Relaxed structures: Fddd TiSi2(001) on Pm-3m NbIr3(111)

4 cells of TiSi2(001) on 3 of NbIr3(111), with [1-10] along [1-21]; the film is strained by +0.2% and −0.3% in the plane and +0.3% along its normal. The learned potential PET-MAD placed the film on the substrate, for up to three pairs of terminations. DFT then relaxed up to 6 Å on each side of the interface, with the rest of the substrate held and the rest of the film rigid, and the same atoms of each slab alone.

The interface (54 Ir, 18 Nb, 48 Si and 24 Ti atoms), relaxed in r2SCAN+rVV10:
144
Lattice="0 9.523 0 -8.2472 -4.7615 0 0 0 38.4" pbc="T T F"
Ir -8.245 -3.14 7.271
Ir -6.904 -0.815 7.27
Ir -4.094 -0.815 7.272
Nb -8.245 1.585 7.252
Ir -5.496 1.622 7.271
Nb -2.747 1.585 7.252
Ir -6.843 3.947 7.272
Ir -4.155 3.946 7.27
Ir -1.345 3.947 7.272
Nb -5.496 6.347 7.252
Ir -2.747 6.383 7.271
Ir -1.406 8.708 7.27
Ir -6.871 -3.966 9.445
Ir -5.499 -1.591 9.443
Nb -2.753 -1.585 9.396
Ir -6.877 0.794 9.443
Ir -4.122 0.796 9.445
Ir -1.379 0.794 9.443
Nb -5.502 3.176 9.396
Ir -2.75 3.171 9.443
Nb -0.004 3.176 9.396
Ir -4.128 5.555 9.443
Ir -1.372 5.558 9.445
Ir -0.001 7.932 9.443
Ir -6.873 -2.381 11.698
Ir -4.124 -2.381 11.698
Nb -5.498 0 11.698
Ir -2.749 0 11.698
Nb 0 0 11.698
Ir -6.873 2.381 11.698
Ir -4.124 2.381 11.698
Ir -1.375 2.381 11.698
Ir -5.498 4.761 11.698
Nb -2.749 4.761 11.698
Ir 0 4.761 11.698
Ir -1.375 7.142 11.698
Nb -5.499 -3.171 13.884
Ir -6.874 -0.793 13.947
Ir -1.379 -0.786 13.949
Ir -5.501 1.59 13.937
Nb -2.752 1.592 13.882
Ir -0.003 1.595 13.947
Ir -6.871 3.97 13.944
Ir -4.126 3.971 13.936
Ir -2.749 6.355 13.949
Nb -0.002 6.353 13.886
Ir -4.119 -0.793 13.953
Ir -1.37 3.974 13.959
Ir -6.868 -3.955 16.168
Ir -5.489 -1.59 16.182
Nb -2.749 -1.575 16.217
Ir -6.882 0.816 16.171
Ir -4.122 0.808 16.166
Ir -1.381 0.819 16.186
Ir -8.244 3.17 16.169
Nb -5.497 3.187 16.235
Ir -2.76 3.173 16.173
Nb 0 3.184 16.215
Ir -4.137 5.562 16.176
Ir -1.36 5.576 16.202
Nb -5.508 0.015 18.311
Nb -0.008 0.005 18.3
Nb -2.749 4.775 18.279
Ir -6.853 -2.369 18.441
Ir -2.75 0.038 18.443
Ir -4.157 -2.371 18.486
Ir -6.879 2.385 18.459
Ir -4.127 2.384 18.481
Ir -1.393 2.372 18.512
Ir -5.51 4.772 18.502
Ir -0.02 4.795 18.518
Ir -1.369 7.138 18.555
Si -8.229 -1.68 20.382
Si -2.837 -1.549 20.371
Si -6.923 -3.958 20.499
Si -4.116 0.735 20.514
Si -6.939 0.754 20.522
Si -2.826 3.076 20.51
Si -4.206 5.535 20.507
Si -0.013 7.883 20.524
Ti -5.546 3.11 20.623
Ti -5.519 -1.603 20.706
Ti -1.365 0.73 20.704
Ti -1.434 5.477 20.695
Ti -7.667 -2.864 22.68
Ti -3.535 -0.516 22.673
Si -4.918 1.837 22.715
Ti -7.669 1.878 22.69
Si -2.142 1.934 22.733
Si -0.796 4.221 22.739
Si -6.273 4.324 22.729
Ti -3.542 4.266 22.68
Si -4.919 6.599 22.731
Si -2.157 6.686 22.748
Si -0.792 8.964 22.74
Si -6.279 -0.43 22.76
Si -6.27 -2.835 24.845
Si -4.916 -0.539 24.85
Si -2.145 -0.453 24.844
Si -0.801 1.839 24.85
Si -6.265 1.921 24.841
Ti -3.533 1.885 24.848
Si -4.928 4.221 24.844
Si -2.149 4.306 24.841
Si -0.808 6.602 24.848
Ti -7.657 -0.497 24.861
Ti -7.655 4.26 24.861
Ti -3.534 6.644 24.861
Si -6.979 -1.724 26.974
Si -4.211 -1.648 26.974
Ti -5.595 0.695 26.969
Si -2.856 0.657 26.974
Si -0.087 0.733 26.974
Si -6.979 3.038 26.974
Si -4.211 3.113 26.974
Ti -1.472 3.076 26.969
Si -2.856 5.419 26.974
Ti -5.595 5.456 26.969
Si -0.087 5.494 26.974
Ti -1.472 7.837 26.969
Ti -5.595 -1.684 29.106
Si -6.993 0.682 29.079
Si -4.195 0.713 29.079
Ti -1.471 0.697 29.106
Ti -5.595 3.078 29.106
Si -2.87 3.063 29.079
Si -0.071 3.094 29.079
Si -6.993 5.444 29.079
Si -4.195 5.475 29.079
Ti -1.471 5.459 29.106
Si -2.87 7.824 29.079
Si -0.071 7.855 29.079
Ti -7.657 -2.878 31.213
Ti -3.534 -0.497 31.213
Si -6.326 -0.396 31.188
Si -4.862 1.789 31.184
Ti -7.657 1.884 31.213
Si -2.203 1.985 31.188
Si -0.738 4.169 31.184
Ti -3.534 4.264 31.213
Si -6.326 4.365 31.188
Si -4.862 6.55 31.184
Si -2.203 6.746 31.188
Si -0.738 8.931 31.184

The strained slab of Fddd TiSi2(001) alone (48 Si and 24 Ti atoms), relaxed in r2SCAN+rVV10:
72
Lattice="0 9.523 0 -8.2472 -4.7615 0 0 0 24" pbc="T T F"
Ti -5.582 -1.654 6.685
Si -6.92 0.597 6.695
Ti -1.467 0.74 6.684
Si -4.253 0.859 6.695
Si -2.811 2.999 6.696
Ti -5.599 3.117 6.688
Si -0.107 3.21 6.69
Si -6.939 5.401 6.69
Ti -1.45 5.492 6.688
Si -4.236 5.612 6.697
Si -2.794 7.751 6.695
Si -0.127 8.014 6.696
Ti -7.648 -2.837 8.783
Ti -3.525 -0.457 8.771
Si -6.243 -0.431 8.824
Ti -7.648 1.924 8.764
Si -4.928 1.896 8.823
Si -2.123 1.956 8.824
Si -6.25 4.34 8.82
Ti -3.525 4.304 8.775
Si -0.799 4.269 8.819
Si -4.925 6.653 8.824
Si -2.121 6.713 8.823
Si -0.806 9.04 8.824
Si -6.265 -2.799 10.938
Ti -7.648 -0.459 10.94
Si -4.904 -0.496 10.934
Si -2.144 -0.418 10.934
Ti -3.525 1.924 10.94
Si -0.784 1.884 10.938
Si -6.269 1.963 10.932
Ti -7.648 4.306 10.94
Si -4.908 4.263 10.934
Si -2.141 4.345 10.934
Si -0.779 6.645 10.932
Ti -3.523 6.685 10.94
Ti -5.586 0.733 13.049
Ti -1.463 3.114 13.049
Ti -5.586 5.495 13.049
Ti -1.463 7.875 13.049
Si -6.971 -1.686 13.053
Si -4.202 -1.61 13.054
Si -2.847 0.695 13.053
Si -0.078 0.771 13.054
Si -6.971 3.076 13.053
Si -4.202 3.152 13.054
Si -2.847 5.457 13.053
Si -0.078 5.532 13.054
Ti -5.586 -1.646 15.185
Si -6.984 0.72 15.159
Ti -1.462 0.735 15.185
Si -4.186 0.751 15.159
Ti -5.586 3.116 15.185
Si -2.861 3.101 15.159
Si -0.063 3.132 15.159
Si -6.984 5.482 15.159
Si -4.186 5.513 15.159
Ti -1.462 5.497 15.185
Si -2.861 7.862 15.159
Si -0.063 7.894 15.159
Ti -7.649 -2.84 17.293
Ti -3.525 -0.459 17.293
Si -6.317 -0.358 17.268
Si -4.853 1.827 17.264
Ti -7.649 1.922 17.293
Si -2.194 2.023 17.268
Si -0.729 4.207 17.264
Ti -3.525 4.303 17.293
Si -6.317 4.403 17.268
Si -4.853 6.588 17.264
Si -2.194 6.784 17.268
Si -0.729 8.969 17.264
